Relaxed surfaces of NbS3 (P-1)

Miller indices refer to the conventional cell with roughly a = 5.0 Å, b = 6.8 Å, c = 9.4 Å, alpha = 90.2°, beta = 97.0°, gamma = 90.0°. A slab's termination, or an adsorbate's site, needn't be the most stable one. Unless it was free, the lattice is the bulk crystal's, which may come from another functional.

A (001) slab (8 Nb and 24 S atoms), relaxed in r2SCAN+rVV10:
32
Lattice="5.0009 0 0 -0.0021 6.7565 0 0 0 30.2038" pbc="T T F"
S 1.695 5.86 7.438
S 4.683 5.86 7.432
S 1.692 2.535 7.687
S 4.681 2.535 7.688
Nb 0.687 0.647 9.128
Nb 0.687 4.379 9.205
S 3.187 0.762 9.966
S 3.187 4.274 10.139
S 0.686 2.464 10.941
S 0.687 5.97 11.118
Nb 3.186 2.357 11.873
Nb 3.188 6.086 11.956
S 2.186 4.199 13.404
S 4.197 4.194 13.39
S 4.224 0.884 13.612
S 2.212 0.879 13.672
S 0.492 5.845 16.532
S 3.481 5.841 16.592
S 0.518 2.525 16.8
S 3.508 2.53 16.814
Nb 4.517 0.638 18.248
Nb 4.519 4.367 18.331
S 2.017 0.754 19.086
S 2.018 4.261 19.263
S 4.518 2.451 20.065
S 4.518 5.962 20.238
Nb 2.017 2.345 20.999
Nb 2.017 6.077 21.075
S 1.012 4.189 22.517
S 3.024 4.189 22.516
S 1.009 0.864 22.766
S 3.022 0.865 22.772

A (001) slab (12 Nb and 36 S atoms), relaxed in r2SCAN+rVV10 with the first 16 atoms held:
48
Lattice="5.0009 0 0 -0.0021 6.7565 0 0 0 39.3757" pbc="T T F"
S 0.505 5.844 16.562
S 3.497 5.839 16.614
S 0.528 2.522 16.827
S 3.52 2.527 16.84
Nb 4.527 0.635 18.273
Nb 4.53 4.364 18.355
S 2.027 0.75 19.113
S 2.029 4.259 19.288
S 4.529 2.449 20.088
S 4.53 5.958 20.263
Nb 2.027 2.344 21.021
Nb 2.03 6.073 21.102
S 1.028 4.186 22.549
S 3.037 4.182 22.536
S 1.051 0.864 22.814
S 3.061 0.869 22.762
S 1.695 5.86 7.438
S 4.683 5.86 7.432
S 1.692 2.535 7.687
S 4.681 2.535 7.688
Nb 0.687 0.647 9.128
Nb 0.687 4.379 9.205
S 3.187 0.762 9.966
S 3.187 4.274 10.139
S 0.686 2.464 10.941
S 0.687 5.97 11.118
Nb 3.186 2.357 11.873
Nb 3.188 6.086 11.956
S 2.186 4.199 13.404
S 4.197 4.194 13.39
S 4.224 0.884 13.612
S 2.212 0.879 13.672
S 4.345 5.829 25.704
S 2.333 5.824 25.764
S 2.361 2.514 25.986
S 4.372 2.509 25.972
Nb 3.369 0.622 27.42
Nb 3.371 4.351 27.503
S 0.87 0.738 28.258
S 0.87 4.245 28.435
S 3.371 2.435 29.237
S 3.371 5.946 29.41
Nb 0.87 2.329 30.171
Nb 0.87 6.061 30.247
S 1.876 4.173 31.688
S 4.866 4.173 31.689
S 1.875 0.849 31.944
S 4.862 0.848 31.938
